Relaxed structures from a DFT study of the aqueous oxidation of the Ge-H bond of Ge(SiH3)3-H (a cluster model of SiGe) by HO2⁻; 3 further explicit waters, one-step oxidation

They can include metastable forms and fragments. Learned potentials proposed many of the starting structures.

The reactants' complex (1 Ge, 17 H, 5 O and 3 Si atoms, charge -1, singlet), relaxed in B3LYP-D4 in a continuum of water:
26
pbc="F F F"
Si -2.241 -0.48 1.523
Ge -1.523 -1.481 -0.518
Si -1.041 0.197 -2.152
Si 0.391 -2.848 -0.124
H -2.665 -2.367 -1.091
O 0.656 0.189 0.899
O 1.323 -0.134 2.161
O 0.167 2.708 1.132
O 1.939 3.154 -0.994
O 2.611 0.449 -0.769
H -1.382 -0.89 2.664
H -2.276 1.001 1.436
H -3.625 -0.925 1.861
H 0.183 -0.146 -2.925
H -2.167 0.325 -3.117
H -0.833 1.521 -1.515
H 1.579 -2.348 -0.861
H 0.143 -4.244 -0.585
H 0.715 -2.918 1.324
H 0.703 -0.761 2.57
H 0.318 1.696 1.057
H -0.777 2.832 0.958
H 1.268 3.125 -0.274
H 2.241 2.218 -1.041
H 2.453 -0.164 -1.501
H 1.839 0.292 -0.117

The products' complex (1 Ge, 17 H, 5 O and 3 Si atoms, charge -1, singlet), relaxed in B3LYP-D4 in a continuum of water:
26
pbc="F F F"
Si -2.396 -0.131 -1.881
Ge -0.253 0.304 -0.88
Si 0.422 2.578 -1.277
Si 1.407 -1.216 -1.73
H 2.488 0.843 1.356
O -0.393 0.08 0.894
O 2.07 -2.389 2.057
O -0.682 -2.422 1.509
O -2.054 1.79 1.965
O 1.925 0.418 2.02
H -2.334 0.002 -3.363
H -3.416 0.824 -1.372
H -2.853 -1.51 -1.557
H 0.515 2.881 -2.731
H -0.559 3.519 -0.667
H 1.751 2.84 -0.661
H 1.044 -2.626 -1.425
H 1.532 -1.079 -3.208
H 2.737 -0.937 -1.126
H 1.109 -2.523 1.893
H -1.228 -2.463 2.308
H -0.619 -1.429 1.277
H -1.972 2.593 1.43
H -1.408 1.134 1.54
H 1.014 0.329 1.57
H 2.153 -1.409 2.059
